Relaxed point defects in SiGeTe3 (P1)

Each is one defect in a periodic cell, named by the atoms that it adds and removes. Nearby atoms may have rearranged, and its site needn't be the most stable one. Unless it was free, the lattice is the bulk crystal's, which may come from another functional.

One Ge vacancy (Ge11Si12Te36), relaxed in r2SCAN+rVV10:
59
Lattice="8.5041 -0.0091 8.3836 3.2861 -0.074 21.6097 18.0756 -13.3129 24.0219" pbc="T T T"
Te 2.523 -0.033 5.958
Te 6.87 -4.217 9.691
Te 6.86 -0.106 9.921
Ge 8.51 -3.453 11.559
Si 5.683 -1.297 11.812
Ge 9.579 -5.471 12.414
Te 3.766 -0.067 12.893
Te 7.336 -2.171 13.504
Te 11.443 -4.436 13.899
Te 7.895 -4.245 16.83
Te 8.029 -0.049 17.106
Te 11.504 -6.834 17.432
Te 11.666 -2.541 17.477
Ge 9.581 -3.554 18.674
Si 6.845 -1.268 18.967
Si 13.352 -3.236 19.221
Ge 10.599 -5.581 19.557
Te 8.512 -2.195 20.619
Te 12.436 -4.632 21.111
Si 17.358 -8.938 21.532
Te 16.283 -6.758 22.173
Te 15.954 -10.941 22.274
Te 8.997 -3.883 24.009
Te 12.607 -6.757 24.71
Te 12.745 -2.444 24.699
Te 16.621 -9.183 25.345
Si 7.071 -2.914 25.318
Ge 10.664 -3.429 25.921
Te 20.204 -11.16 26.005
Si 18.924 -9.031 26.411
Si 14.443 -3.188 26.407
Si 7.897 -1.062 26.546
Ge 11.646 -5.485 26.788
Te 9.628 -2.206 27.994
Te 13.512 -4.539 28.322
Ge 21.188 -11.309 28.436
Si 18.579 -9.019 28.722
Te 17.216 -11.055 29.283
Te 17.374 -6.913 29.328
Te 20.904 -9.053 29.696
Te 13.697 -6.888 31.949
Te 13.799 -2.29 32.024
Te 17.728 -9.049 32.622
Te 21.292 -11.01 33.255
Si 19.98 -8.919 33.724
Ge 17.293 -11.14 34.067
Ge 24.679 -11.221 35.273
Ge 22.297 -11.158 35.648
Si 19.592 -8.925 36.024
Te 18.184 -10.941 36.529
Te 18.421 -6.79 36.585
Te 21.873 -9.041 37.062
Te 18.623 -9.099 39.846
Te 22.282 -11.081 40.41
Si 20.877 -9.009 40.825
Ge 23.401 -11.178 42.758
Te 23.03 -13.364 44.127
Te 22.93 -9.079 44.179
Te 27.046 -12 49.622
